Relaxed surfaces of Zr2Au3Al4 (Cmce)

Miller indices refer to the conventional cell with roughly a = 5.7 Å, b = 15.2 Å, c = 7.5 Å. A slab's termination, or an adsorbate's site, needn't be the most stable one. Unless it was free, the lattice is the bulk crystal's, which may come from another functional.

A (101) slab (32 Al, 24 Au and 16 Zr atoms), relaxed in RPBE:
72
Lattice="9.4626 0 0 0 15.2745 0 0 0 22.7662" pbc="T T F"
Al 9.004 0.822 7.647
Al 4.273 14.453 7.647
Zr 6.08 1.592 7.733
Zr 1.349 13.682 7.733
Au 8.886 3.453 7.799
Au 4.121 3.912 7.776
Au 8.852 11.363 7.776
Au 4.154 11.821 7.799
Al 6.587 4.763 8
Al 1.55 4.935 7.962
Al 3.877 6.542 7.999
Al 8.608 8.733 7.999
Al 6.282 10.339 7.962
Al 1.855 10.511 8
Au 6.319 7.412 8.151
Au 1.588 7.863 8.151
Zr 2.42 1.381 8.491
Zr 7.151 13.894 8.491
Zr 8.741 6.181 9.697
Zr 4.01 9.093 9.697
Al 4.725 2.591 10.03
Al 9.457 12.684 10.03
Au 0.176 0.077 10.212
Al 0.248 2.693 10.176
Al 4.979 12.581 10.176
Au 4.908 15.198 10.212
Al 7.287 1.012 10.29
Au 2.595 4.028 10.329
Al 2.245 6.616 10.284
Al 6.977 8.658 10.284
Au 7.326 11.246 10.329
Al 2.555 14.262 10.29
Au 7.202 3.651 10.359
Au 2.471 11.623 10.359
Zr 5.204 6.153 10.783
Zr 0.473 9.122 10.783
Zr 2.537 1.485 11.983
Zr 7.269 13.79 11.983
Au 5.147 3.609 12.437
Au 0.54 3.986 12.407
Au 5.271 11.288 12.407
Au 0.415 11.666 12.437
Al 5.496 1.021 12.482
Al 0.455 6.625 12.476
Al 5.186 8.65 12.476
Al 0.765 14.253 12.482
Al 7.494 4.944 12.591
Au 7.565 7.56 12.554
Au 2.834 7.714 12.554
Al 2.762 10.33 12.591
Al 3.016 5.047 12.736
Al 7.747 10.228 12.736
Zr 8.463 1.456 13.069
Zr 3.732 13.819 13.069
Zr 5.322 6.257 14.275
Zr 0.59 9.018 14.275
Au 1.422 0.225 14.615
Au 6.153 15.049 14.615
Al 3.865 1.095 14.767
Al 6.191 2.702 14.804
Al 1.155 2.874 14.766
Al 5.886 12.401 14.766
Al 1.46 12.573 14.804
Al 8.596 14.179 14.767
Au 3.621 3.726 14.99
Au 8.318 4.184 14.967
Zr 1.661 6.045 15.034
Zr 6.392 9.23 15.034
Au 3.587 11.091 14.967
Au 8.352 11.549 14.99
Al 8.2 6.815 15.119
Al 3.469 8.459 15.119

A (101) slab with O added as an adsorbate (32 Al, 24 Au, 1 O and 16 Zr atoms), relaxed in RPBE with the first 36 atoms held:
73
Lattice="9.4626 0 0 0 15.2745 0 0 0 22.7662" pbc="T T F"
Al 9.004 0.822 6.397
Al 4.273 14.453 6.397
Zr 6.08 1.592 6.483
Au 8.886 3.453 6.549
Au 4.121 3.912 6.526
Au 8.852 11.363 6.526
Au 4.154 11.821 6.549
Zr 1.349 13.682 6.483
Al 6.587 4.763 6.75
Al 1.55 4.935 6.712
Al 3.877 6.542 6.749
Al 8.608 8.733 6.749
Al 6.282 10.339 6.712
Al 1.855 10.511 6.75
Au 6.319 7.412 6.901
Au 1.588 7.863 6.901
Zr 2.42 1.381 7.241
Zr 7.151 13.894 7.241
Zr 8.741 6.181 8.447
Zr 4.01 9.093 8.447
Al 4.725 2.591 8.78
Al 9.457 12.684 8.78
Al 0.248 2.693 8.926
Al 4.979 12.581 8.926
Au 0.176 0.077 8.962
Al 7.287 1.012 9.04
Al 2.245 6.616 9.034
Al 6.977 8.658 9.034
Al 2.555 14.262 9.04
Au 4.908 15.198 8.962
Au 7.202 3.651 9.109
Au 2.595 4.028 9.079
Au 7.326 11.246 9.079
Au 2.471 11.623 9.109
Zr 5.204 6.153 9.533
Zr 0.473 9.122 9.533
Zr 2.535 1.479 10.727
Zr 7.259 13.79 10.739
Al 5.497 1.036 11.224
Au 5.169 3.622 11.206
Au 0.545 3.986 11.158
Al 0.474 6.618 11.203
Au 5.267 11.289 11.162
Au 0.398 11.669 11.198
Al 0.753 14.247 11.224
Au 7.579 7.554 11.32
Au 2.866 7.691 11.28
Al 5.202 8.649 11.264
Al 2.753 10.32 11.338
Al 7.49 4.939 11.377
Al 3.023 5.02 11.477
Al 7.732 10.228 11.482
Zr 8.473 1.456 11.827
Zr 3.736 13.833 11.818
Zr 0.573 9.015 12.988
Zr 5.307 6.288 13.14
Au 1.432 0.179 13.363
Au 6.156 15.085 13.362
Al 3.857 1.145 13.503
Al 1.245 2.833 13.484
Al 5.895 12.447 13.52
Al 8.587 14.148 13.513
Al 6.217 2.698 13.575
Al 1.456 12.575 13.551
Au 8.401 4.097 13.706
Au 3.607 11.151 13.708
Au 3.671 3.78 13.764
Zr 1.704 6.058 13.758
Al 3.399 8.537 13.8
Au 8.325 11.511 13.752
Al 8.307 6.709 13.879
Zr 6.374 9.21 13.853
O 6.603 7.283 14.506

A (101) slab with H added as an adsorbate (32 Al, 24 Au, 1 H and 16 Zr atoms), relaxed in RPBE with the first 36 atoms held:
73
Lattice="9.4626 0 0 0 15.2745 0 0 0 22.7662" pbc="T T F"
Al 9.004 0.822 6.397
Al 4.273 14.453 6.397
Zr 6.08 1.592 6.483
Au 8.886 3.453 6.549
Au 4.121 3.912 6.526
Au 8.852 11.363 6.526
Au 4.154 11.821 6.549
Zr 1.349 13.682 6.483
Al 6.587 4.763 6.75
Al 1.55 4.935 6.712
Al 3.877 6.542 6.749
Al 8.608 8.733 6.749
Al 6.282 10.339 6.712
Al 1.855 10.511 6.75
Au 6.319 7.412 6.901
Au 1.588 7.863 6.901
Zr 2.42 1.381 7.241
Zr 7.151 13.894 7.241
Zr 8.741 6.181 8.447
Zr 4.01 9.093 8.447
Al 4.725 2.591 8.78
Al 9.457 12.684 8.78
Al 0.248 2.693 8.926
Al 4.979 12.581 8.926
Au 0.176 0.077 8.962
Al 7.287 1.012 9.04
Al 2.245 6.616 9.034
Al 6.977 8.658 9.034
Al 2.555 14.262 9.04
Au 4.908 15.198 8.962
Au 7.202 3.651 9.109
Au 2.595 4.028 9.079
Au 7.326 11.246 9.079
Au 2.471 11.623 9.109
Zr 5.204 6.153 9.533
Zr 0.473 9.122 9.533
Zr 2.533 1.485 10.736
Zr 7.266 13.792 10.733
Al 5.491 1.027 11.23
Au 5.153 3.614 11.198
Au 0.532 3.984 11.163
Al 0.463 6.625 11.223
Al 5.186 8.654 11.227
Au 5.264 11.295 11.157
Au 0.404 11.672 11.19
Al 0.762 14.252 11.229
Al 7.486 4.942 11.348
Au 7.56 7.56 11.332
Au 2.841 7.708 11.299
Al 2.751 10.328 11.34
Al 3.007 5.034 11.467
Al 7.735 10.239 11.479
Zr 8.461 1.458 11.823
Zr 3.73 13.822 11.83
Zr 5.309 6.276 13.043
Zr 0.571 9.022 13.025
Au 1.422 0.208 13.366
Au 6.153 15.06 13.361
Al 3.859 1.115 13.518
Al 1.164 2.862 13.516
Al 5.89 12.416 13.516
Al 8.592 14.167 13.513
Al 6.202 2.694 13.561
Al 1.458 12.569 13.558
Au 3.627 3.743 13.733
Au 8.331 4.176 13.721
Au 3.596 11.11 13.71
Au 8.349 11.534 13.745
Zr 1.704 6.041 13.777
Al 8.306 6.786 13.824
Al 3.461 8.487 13.846
Zr 6.406 9.221 13.787
H 6.456 7.272 14.447

A (101) slab with H added as an adsorbate (32 Al, 24 Au, 1 H and 16 Zr atoms), relaxed in RPBE with the first 36 atoms held:
73
Lattice="9.4626 0 0 0 15.2745 0 0 0 22.7662" pbc="T T F"
Al 9.004 0.822 6.397
Al 4.273 14.453 6.397
Zr 6.08 1.592 6.483
Au 8.886 3.453 6.549
Au 4.121 3.912 6.526
Au 8.852 11.363 6.526
Au 4.154 11.821 6.549
Zr 1.349 13.682 6.483
Al 6.587 4.763 6.75
Al 1.55 4.935 6.712
Al 3.877 6.542 6.749
Al 8.608 8.733 6.749
Al 6.282 10.339 6.712
Al 1.855 10.511 6.75
Au 6.319 7.412 6.901
Au 1.588 7.863 6.901
Zr 2.42 1.381 7.241
Zr 7.151 13.894 7.241
Zr 8.741 6.181 8.447
Zr 4.01 9.093 8.447
Al 4.725 2.591 8.78
Al 9.457 12.684 8.78
Al 0.248 2.693 8.926
Al 4.979 12.581 8.926
Au 0.176 0.077 8.962
Al 7.287 1.012 9.04
Al 2.245 6.616 9.034
Al 6.977 8.658 9.034
Al 2.555 14.262 9.04
Au 4.908 15.198 8.962
Au 7.202 3.651 9.109
Au 2.595 4.028 9.079
Au 7.326 11.246 9.079
Au 2.471 11.623 9.109
Zr 5.204 6.153 9.533
Zr 0.473 9.122 9.533
Zr 2.538 1.482 10.733
Zr 7.264 13.79 10.737
Al 5.493 1.004 11.236
Au 5.173 3.586 11.203
Au 0.551 3.986 11.183
Al 0.458 6.62 11.216
Al 5.181 8.644 11.228
Au 5.259 11.283 11.154
Au 0.427 11.658 11.199
Al 0.759 14.247 11.227
Al 7.498 4.94 11.335
Au 7.574 7.568 11.317
Au 2.822 7.712 11.316
Al 2.757 10.326 11.352
Al 3.043 5.033 11.459
Al 7.736 10.251 11.471
Zr 8.461 1.461 11.829
Zr 3.732 13.811 11.811
Zr 5.31 6.24 13.021
Zr 0.508 9.007 13.059
Au 1.434 0.194 13.364
Au 6.144 15.02 13.368
Al 3.864 1.078 13.52
Al 1.188 2.83 13.524
Al 5.872 12.367 13.525
Al 8.6 14.2 13.525
Al 6.184 2.658 13.579
Al 1.472 12.588 13.561
Au 3.64 3.711 13.736
Au 8.331 4.094 13.723
Au 3.58 11.06 13.74
Au 8.363 11.6 13.729
Zr 1.689 5.981 13.763
Al 8.189 6.716 13.824
Zr 6.429 9.213 13.775
Al 3.451 8.428 13.885
H 8.349 8.593 14.308

A (101) slab with CO added as an adsorbate (32 Al, 24 Au, 1 C, 1 O and 16 Zr atoms), relaxed in RPBE with the first 36 atoms held:
74
Lattice="9.4626 0 0 0 15.2745 0 0 0 22.7662" pbc="T T F"
Al 9.004 0.822 6.397
Al 4.273 14.453 6.397
Zr 6.08 1.592 6.483
Au 8.886 3.453 6.549
Au 4.121 3.912 6.526
Au 8.852 11.363 6.526
Au 4.154 11.821 6.549
Zr 1.349 13.682 6.483
Al 6.587 4.763 6.75
Al 1.55 4.935 6.712
Al 3.877 6.542 6.749
Al 8.608 8.733 6.749
Al 6.282 10.339 6.712
Al 1.855 10.511 6.75
Au 6.319 7.412 6.901
Au 1.588 7.863 6.901
Zr 2.42 1.381 7.241
Zr 7.151 13.894 7.241
Zr 8.741 6.181 8.447
Zr 4.01 9.093 8.447
Al 4.725 2.591 8.78
Al 9.457 12.684 8.78
Al 0.248 2.693 8.926
Al 4.979 12.581 8.926
Au 0.176 0.077 8.962
Al 7.287 1.012 9.04
Al 2.245 6.616 9.034
Al 6.977 8.658 9.034
Al 2.555 14.262 9.04
Au 4.908 15.198 8.962
Au 7.202 3.651 9.109
Au 2.595 4.028 9.079
Au 7.326 11.246 9.079
Au 2.471 11.623 9.109
Zr 5.204 6.153 9.533
Zr 0.473 9.122 9.533
Zr 2.52 1.48 10.721
Zr 7.257 13.8 10.734
Al 5.476 1.017 11.226
Au 5.113 3.596 11.187
Au 0.513 3.985 11.152
Al 0.483 6.602 11.161
Au 5.27 11.29 11.157
Au 0.454 11.653 11.191
Al 0.746 14.243 11.22
Al 7.461 4.937 11.315
Al 5.222 8.643 11.289
Al 2.809 10.306 11.288
Au 7.635 7.583 11.371
Au 2.824 7.691 11.39
Al 2.974 5.017 11.522
Al 7.736 10.262 11.48
Zr 8.446 1.426 11.803
Zr 3.714 13.82 11.811
Zr 5.319 6.224 13.04
Zr 0.609 9.158 13.1
Au 1.414 0.179 13.36
Au 6.097 15.045 13.366
Al 3.809 1.112 13.502
Al 1.242 2.818 13.477
Al 5.828 12.376 13.524
Al 8.56 14.254 13.535
Al 6.095 2.649 13.575
Al 1.445 12.651 13.571
Au 8.328 3.835 13.679
Au 3.514 11.118 13.706
Au 8.334 11.681 13.675
Au 3.628 3.784 13.766
Al 8.073 6.347 13.802
Al 3.706 8.525 13.846
Zr 1.6 6.169 13.91
Zr 6.707 9.115 13.88
C 0.194 7.53 14.601
O 8.712 8.51 14.772

A (101) slab with CO added as an adsorbate (32 Al, 24 Au, 1 C, 1 O and 16 Zr atoms), relaxed in RPBE with the first 36 atoms held:
74
Lattice="9.4626 0 0 0 15.2745 0 0 0 22.7662" pbc="T T F"
Al 9.004 0.822 6.397
Al 4.273 14.453 6.397
Zr 6.08 1.592 6.483
Au 8.886 3.453 6.549
Au 4.121 3.912 6.526
Au 8.852 11.363 6.526
Au 4.154 11.821 6.549
Zr 1.349 13.682 6.483
Al 6.587 4.763 6.75
Al 1.55 4.935 6.712
Al 3.877 6.542 6.749
Al 8.608 8.733 6.749
Al 6.282 10.339 6.712
Al 1.855 10.511 6.75
Au 6.319 7.412 6.901
Au 1.588 7.863 6.901
Zr 2.42 1.381 7.241
Zr 7.151 13.894 7.241
Zr 8.741 6.181 8.447
Zr 4.01 9.093 8.447
Al 4.725 2.591 8.78
Al 9.457 12.684 8.78
Al 0.248 2.693 8.926
Al 4.979 12.581 8.926
Au 0.176 0.077 8.962
Al 7.287 1.012 9.04
Al 2.245 6.616 9.034
Al 6.977 8.658 9.034
Al 2.555 14.262 9.04
Au 4.908 15.198 8.962
Au 7.202 3.651 9.109
Au 2.595 4.028 9.079
Au 7.326 11.246 9.079
Au 2.471 11.623 9.109
Zr 5.204 6.153 9.533
Zr 0.473 9.122 9.533
Zr 2.527 1.48 10.734
Zr 7.259 13.79 10.729
Au 5.262 11.305 11.138
Al 5.487 1.027 11.225
Au 5.166 3.62 11.203
Au 0.523 3.994 11.159
Al 0.454 6.643 11.227
Al 5.19 8.693 11.238
Au 0.417 11.673 11.177
Al 0.758 14.249 11.229
Al 7.488 4.956 11.34
Au 2.872 7.681 11.316
Al 2.748 10.312 11.331
Au 7.524 7.588 11.36
Al 3.002 5.011 11.477
Al 7.743 10.249 11.487
Zr 8.454 1.445 11.828
Zr 3.726 13.812 11.818
Zr 5.303 6.254 13.143
Zr 0.583 9.013 13.056
Au 1.417 0.186 13.371
Au 6.152 15.061 13.355
Al 3.853 1.078 13.519
Al 1.149 2.835 13.506
Al 5.914 12.423 13.492
Al 1.486 12.517 13.546
Al 8.586 14.144 13.508
Al 6.182 2.643 13.574
Au 3.608 3.698 13.727
Au 8.303 4.116 13.713
Au 3.644 11.047 13.707
Au 8.384 11.523 13.715
Zr 1.668 5.991 13.784
Al 8.308 6.736 13.791
Al 3.412 8.442 13.85
Zr 6.436 9.274 13.981
C 5.502 7.396 14.884
O 5.83 8.255 15.778

A (101) slab (32 Al, 24 Au and 16 Zr atoms), relaxed in RPBE with the first 36 atoms held:
72
Lattice="9.4626 0 0 0 15.2745 0 0 0 22.7662" pbc="T T F"
Al 9.004 0.822 6.397
Al 4.273 14.453 6.397
Zr 6.08 1.592 6.483
Au 8.886 3.453 6.549
Au 4.121 3.912 6.526
Au 8.852 11.363 6.526
Au 4.154 11.821 6.549
Zr 1.349 13.682 6.483
Al 6.587 4.763 6.75
Al 1.55 4.935 6.712
Al 3.877 6.542 6.749
Al 8.608 8.733 6.749
Al 6.282 10.339 6.712
Al 1.855 10.511 6.75
Au 6.319 7.412 6.901
Au 1.588 7.863 6.901
Zr 2.42 1.381 7.241
Zr 7.151 13.894 7.241
Zr 8.741 6.181 8.447
Zr 4.01 9.093 8.447
Al 4.725 2.591 8.78
Al 9.457 12.684 8.78
Al 0.248 2.693 8.926
Al 4.979 12.581 8.926
Au 0.176 0.077 8.962
Al 7.287 1.012 9.04
Al 2.245 6.616 9.034
Al 6.977 8.658 9.034
Al 2.555 14.262 9.04
Au 4.908 15.198 8.962
Au 7.202 3.651 9.109
Au 2.595 4.028 9.079
Au 7.326 11.246 9.079
Au 2.471 11.623 9.109
Zr 5.204 6.153 9.533
Zr 0.473 9.122 9.533
Zr 2.541 1.484 10.736
Zr 7.272 13.787 10.737
Al 5.498 1.02 11.233
Au 5.147 3.605 11.193
Au 0.544 3.981 11.165
Al 0.453 6.623 11.227
Al 5.184 8.649 11.228
Au 5.274 11.289 11.161
Au 0.414 11.668 11.193
Al 0.765 14.254 11.232
Al 7.495 4.942 11.341
Au 7.563 7.559 11.302
Au 2.83 7.716 11.303
Al 2.763 10.333 11.341
Al 3.018 5.047 11.482
Al 7.748 10.227 11.484
Zr 8.464 1.458 11.824
Zr 3.734 13.818 11.821
Zr 5.32 6.249 13.024
Zr 0.591 9.024 13.024
Au 1.429 0.219 13.367
Au 6.156 15.048 13.366
Al 3.871 1.1 13.52
Al 1.154 2.869 13.525
Al 5.887 12.4 13.523
Al 8.601 14.172 13.519
Al 6.197 2.702 13.557
Al 1.466 12.569 13.557
Au 3.618 3.728 13.746
Au 8.321 4.19 13.723
Au 3.592 11.081 13.722
Au 8.353 11.541 13.746
Zr 1.66 6.036 13.782
Zr 6.39 9.236 13.784
Al 8.198 6.82 13.867
Al 3.467 8.451 13.869

A (101) slab (32 Al, 24 Au and 16 Zr atoms), relaxed in r2SCAN:
72
Lattice="9.3384 0 0 0 15.0917 0 0 0 22.6698" pbc="T T F"
Al 8.794 0.805 7.789
Al 6.558 4.791 7.829
Al 1.614 4.958 7.801
Al 3.939 6.513 7.85
Al 8.608 8.579 7.85
Al 6.283 10.133 7.801
Al 1.889 10.301 7.829
Al 4.125 14.287 7.789
Zr 5.898 1.628 7.853
Au 8.899 3.427 7.928
Au 4.106 3.916 7.917
Au 8.775 11.175 7.917
Au 4.23 11.664 7.928
Zr 1.229 13.463 7.853
Au 6.322 7.386 8.018
Au 1.652 7.706 8.018
Zr 2.274 1.392 8.583
Zr 6.943 13.7 8.583
Zr 8.705 6.086 9.532
Zr 4.035 9.006 9.532
Au 6.933 3.601 10.096
Al 2.336 6.523 10.129
Al 7.006 8.568 10.129
Au 2.264 11.491 10.096
Al 4.492 2.578 10.191
Au 2.3 3.95 10.197
Au 6.969 11.142 10.197
Al 9.161 12.513 10.191
Au 0.071 0.063 10.304
Au 4.74 15.028 10.304
Al 7.083 1.01 10.383
Al 0.04 2.653 10.398
Al 4.709 12.439 10.398
Al 2.414 14.082 10.383
Zr 5.26 6.083 10.606
Zr 0.591 9.009 10.606
Zr 2.382 1.463 12.063
Zr 7.051 13.629 12.063
Al 7.602 4.893 12.272
Al 0.558 6.536 12.287
Al 5.228 8.556 12.287
Al 2.933 10.199 12.272
Au 7.571 7.482 12.366
Au 2.902 7.609 12.366
Al 5.305 1.022 12.54
Au 5.342 3.596 12.473
Al 3.15 4.967 12.479
Al 7.819 10.124 12.479
Au 0.673 11.496 12.473
Al 0.636 14.069 12.54
Au 0.709 3.945 12.573
Au 5.378 11.147 12.573
Zr 8.275 1.46 13.137
Zr 3.606 13.632 13.137
Zr 5.368 6.154 14.087
Zr 0.698 8.938 14.087
Au 1.32 0.16 14.652
Au 8.081 4.119 14.742
Au 3.411 10.973 14.742
Au 5.989 14.932 14.652
Al 3.703 1.033 14.82
Al 1.083 2.755 14.841
Au 3.536 3.629 14.753
Zr 1.744 5.918 14.817
Zr 6.413 9.174 14.817
Au 8.205 11.462 14.753
Al 5.753 12.337 14.841
Al 8.372 14.059 14.82
Al 6.028 2.587 14.869
Al 8.186 6.741 14.881
Al 3.517 8.351 14.881
Al 1.359 12.504 14.869

A (101) slab with O added as an adsorbate (32 Al, 24 Au, 1 O and 16 Zr atoms), relaxed in r2SCAN with the first 36 atoms held:
73
Lattice="9.3384 0 0 0 15.0917 0 0 0 22.6698" pbc="T T F"
Al 8.794 0.805 6.539
Al 4.125 14.287 6.539
Zr 5.898 1.628 6.603
Al 6.558 4.791 6.579
Al 1.614 4.958 6.551
Al 3.939 6.513 6.6
Al 8.608 8.579 6.6
Al 6.283 10.133 6.551
Al 1.889 10.301 6.579
Zr 1.229 13.463 6.603
Au 8.899 3.427 6.678
Au 4.106 3.916 6.667
Au 8.775 11.175 6.667
Au 4.23 11.664 6.678
Au 6.322 7.386 6.768
Au 1.652 7.706 6.768
Zr 2.274 1.392 7.333
Zr 6.943 13.7 7.333
Zr 8.705 6.086 8.282
Zr 4.035 9.006 8.282
Au 6.933 3.601 8.846
Au 2.264 11.491 8.846
Al 4.492 2.578 8.941
Au 2.3 3.95 8.947
Al 2.336 6.523 8.879
Al 7.006 8.568 8.879
Au 6.969 11.142 8.947
Al 9.161 12.513 8.941
Au 0.071 0.063 9.054
Al 7.083 1.01 9.133
Al 0.04 2.653 9.148
Al 4.709 12.439 9.148
Al 2.414 14.082 9.133
Au 4.74 15.028 9.054
Zr 5.26 6.083 9.356
Zr 0.591 9.009 9.356
Zr 2.384 1.468 10.815
Zr 7.057 13.631 10.813
Al 7.575 4.898 11.033
Al 5.242 8.57 11.014
Al 0.569 6.539 11.079
Au 7.592 7.501 11.093
Au 2.917 7.614 11.133
Al 2.927 10.202 11.069
Au 5.295 3.594 11.226
Al 3.117 4.969 11.242
Al 7.823 10.145 11.228
Au 0.679 11.472 11.236
Al 5.305 1.029 11.286
Au 0.692 3.943 11.32
Au 5.385 11.153 11.315
Al 0.645 14.051 11.285
Zr 8.284 1.443 11.891
Zr 3.621 13.647 11.888
Zr 5.347 6.165 12.799
Zr 0.666 8.891 12.951
Au 1.329 0.15 13.391
Au 6.001 14.957 13.398
Au 3.516 3.678 13.531
Au 8.102 4.066 13.494
Zr 6.45 9.14 13.545
Au 3.506 11.056 13.51
Au 8.254 11.411 13.533
Al 3.707 1.066 13.569
Al 6.026 2.598 13.611
Al 1.098 2.731 13.595
Zr 1.703 5.963 13.639
Al 8.115 6.667 13.568
Al 5.835 12.363 13.568
Al 1.393 12.503 13.619
Al 8.379 14.019 13.561
Al 3.6 8.467 13.655
O 1.954 7.874 14.276

A (101) slab (32 Al, 24 Au and 16 Zr atoms), relaxed in HSE06+D4 with the first 36 atoms held:
72
Lattice="9.3384 0 0 0 15.0917 0 0 0 22.6698" pbc="T T F"
Al 8.794 0.805 6.539
Al 4.125 14.287 6.539
Zr 5.898 1.628 6.603
Al 6.558 4.791 6.579
Al 1.614 4.958 6.551
Al 3.939 6.513 6.6
Al 8.608 8.579 6.6
Al 6.283 10.133 6.551
Al 1.889 10.301 6.579
Zr 1.229 13.463 6.603
Au 8.899 3.427 6.678
Au 4.106 3.916 6.667
Au 8.775 11.175 6.667
Au 4.23 11.664 6.678
Au 6.322 7.386 6.768
Au 1.652 7.706 6.768
Zr 2.274 1.392 7.333
Zr 6.943 13.7 7.333
Zr 8.705 6.086 8.282
Zr 4.035 9.006 8.282
Au 6.933 3.601 8.846
Au 2.264 11.491 8.846
Al 4.492 2.578 8.941
Au 2.3 3.95 8.947
Al 2.336 6.523 8.879
Al 7.006 8.568 8.879
Au 6.969 11.142 8.947
Al 9.161 12.513 8.941
Au 0.071 0.063 9.054
Al 7.083 1.01 9.133
Al 0.04 2.653 9.148
Al 4.709 12.439 9.148
Al 2.414 14.082 9.133
Au 4.74 15.028 9.054
Zr 5.26 6.083 9.356
Zr 0.591 9.009 9.356
Zr 2.388 1.468 10.798
Zr 7.058 13.624 10.798
Al 7.596 4.909 10.981
Al 0.551 6.547 11.001
Al 5.22 8.545 11.001
Al 2.927 10.183 10.981
Au 7.565 7.483 11.088
Au 2.896 7.608 11.088
Au 5.344 3.609 11.201
Al 3.155 4.981 11.213
Al 7.824 10.111 11.213
Au 0.674 11.483 11.201
Al 5.31 1.029 11.255
Au 0.704 3.966 11.279
Au 5.373 11.125 11.279
Al 0.641 14.063 11.255
Zr 8.277 1.457 11.851
Zr 3.607 13.635 11.851
Zr 5.379 6.175 12.804
Zr 0.71 8.916 12.804
Au 1.329 0.172 13.342
Au 5.999 14.92 13.342
Au 3.536 3.629 13.447
Au 8.074 4.124 13.433
Au 3.404 10.968 13.433
Au 8.205 11.463 13.447
Al 3.719 1.031 13.5
Al 1.082 2.761 13.518
Zr 1.717 5.92 13.525
Zr 6.386 9.172 13.525
Al 5.751 12.331 13.518
Al 8.388 14.061 13.5
Al 6.04 2.565 13.573
Al 8.173 6.757 13.599
Al 3.504 8.335 13.599
Al 1.371 12.527 13.573

A (101) slab with O added as an adsorbate (32 Al, 24 Au, 1 O and 16 Zr atoms), relaxed in HSE06+D4 with the first 36 atoms held:
73
Lattice="9.3384 0 0 0 15.0917 0 0 0 22.6698" pbc="T T F"
Al 8.794 0.805 6.539
Al 4.125 14.287 6.539
Zr 5.898 1.628 6.603
Al 6.558 4.791 6.579
Al 1.614 4.958 6.551
Al 3.939 6.513 6.6
Al 8.608 8.579 6.6
Al 6.283 10.133 6.551
Al 1.889 10.301 6.579
Zr 1.229 13.463 6.603
Au 8.899 3.427 6.678
Au 4.106 3.916 6.667
Au 8.775 11.175 6.667
Au 4.23 11.664 6.678
Au 6.322 7.386 6.768
Au 1.652 7.706 6.768
Zr 2.274 1.392 7.333
Zr 6.943 13.7 7.333
Zr 8.705 6.086 8.282
Zr 4.035 9.006 8.282
Au 6.933 3.601 8.846
Au 2.264 11.491 8.846
Al 4.492 2.578 8.941
Au 2.3 3.95 8.947
Al 2.336 6.523 8.879
Al 7.006 8.568 8.879
Au 6.969 11.142 8.947
Al 9.161 12.513 8.941
Au 0.071 0.063 9.054
Al 7.083 1.01 9.133
Al 0.04 2.653 9.148
Al 4.709 12.439 9.148
Al 2.414 14.082 9.133
Au 4.74 15.028 9.054
Zr 5.26 6.083 9.356
Zr 0.591 9.009 9.356
Zr 2.384 1.468 10.795
Zr 7.056 13.63 10.792
Al 7.569 4.91 10.993
Al 0.559 6.551 11.048
Al 5.234 8.557 10.981
Al 2.921 10.19 11.024
Au 7.583 7.495 11.061
Au 2.908 7.619 11.099
Au 5.295 3.604 11.207
Al 3.126 4.988 11.226
Al 7.831 10.13 11.211
Au 0.683 11.463 11.216
Al 0.643 14.045 11.249
Al 5.302 1.035 11.25
Au 0.69 3.969 11.268
Au 5.382 11.127 11.265
Zr 8.284 1.44 11.851
Zr 3.619 13.653 11.851
Zr 5.356 6.188 12.761
Zr 0.666 8.868 12.907
Au 1.332 0.162 13.331
Au 6.004 14.945 13.339
Au 8.1 4.069 13.433
Au 3.498 11.06 13.445
Al 3.717 1.066 13.506
Al 1.091 2.742 13.517
Au 3.508 3.678 13.469
Al 8.098 6.682 13.544
Zr 6.423 9.136 13.494
Au 8.247 11.415 13.477
Al 5.827 12.353 13.494
Al 8.388 14.021 13.495
Al 6.045 2.572 13.566
Zr 1.672 5.969 13.592
Al 3.595 8.46 13.61
Al 1.407 12.534 13.574
O 1.945 7.86 14.224

A (101) slab with H added as an adsorbate (32 Al, 24 Au, 1 H and 16 Zr atoms), relaxed in r2SCAN with the first 36 atoms held:
73
Lattice="9.3384 0 0 0 15.0917 0 0 0 22.6698" pbc="T T F"
Al 8.794 0.805 6.539
Al 4.125 14.287 6.539
Zr 5.898 1.628 6.603
Al 6.558 4.791 6.579
Al 1.614 4.958 6.551
Al 3.939 6.513 6.6
Al 8.608 8.579 6.6
Al 6.283 10.133 6.551
Al 1.889 10.301 6.579
Zr 1.229 13.463 6.603
Au 8.899 3.427 6.678
Au 4.106 3.916 6.667
Au 8.775 11.175 6.667
Au 4.23 11.664 6.678
Au 6.322 7.386 6.768
Au 1.652 7.706 6.768
Zr 2.274 1.392 7.333
Zr 6.943 13.7 7.333
Zr 8.705 6.086 8.282
Zr 4.035 9.006 8.282
Au 6.933 3.601 8.846
Au 2.264 11.491 8.846
Al 4.492 2.578 8.941
Au 2.3 3.95 8.947
Al 2.336 6.523 8.879
Al 7.006 8.568 8.879
Au 6.969 11.142 8.947
Al 9.161 12.513 8.941
Au 0.071 0.063 9.054
Al 7.083 1.01 9.133
Al 0.04 2.653 9.148
Al 4.709 12.439 9.148
Al 2.414 14.082 9.133
Au 4.74 15.028 9.054
Zr 5.26 6.083 9.356
Zr 0.591 9.009 9.356
Zr 2.383 1.462 10.814
Zr 7.055 13.629 10.819
Al 7.597 4.892 11.035
Al 0.575 6.531 11.043
Al 5.235 8.56 11.045
Al 2.921 10.195 11.029
Au 7.579 7.488 11.139
Au 2.916 7.604 11.109
Au 5.348 3.607 11.228
Al 3.144 4.952 11.212
Al 7.811 10.146 11.222
Au 0.667 11.5 11.225
Al 5.308 1.031 11.288
Au 0.702 3.944 11.325
Au 5.368 11.151 11.32
Al 0.641 14.07 11.29
Zr 8.281 1.463 11.885
Zr 3.609 13.638 11.896
Zr 0.669 8.93 12.84
Zr 5.357 6.174 12.857
Au 1.325 0.159 13.401
Au 5.993 14.935 13.396
Au 3.555 3.646 13.497
Au 8.101 4.107 13.502
Au 3.422 10.996 13.494
Au 8.212 11.456 13.509
Al 3.707 1.053 13.568
Al 6.045 2.582 13.62
Al 1.105 2.75 13.585
Zr 1.819 5.938 13.562
Al 8.286 6.696 13.591
Al 3.525 8.387 13.606
Zr 6.463 9.147 13.566
Al 5.768 12.345 13.581
Al 1.364 12.509 13.623
Al 8.378 14.054 13.568
H 6.522 7.201 14.198
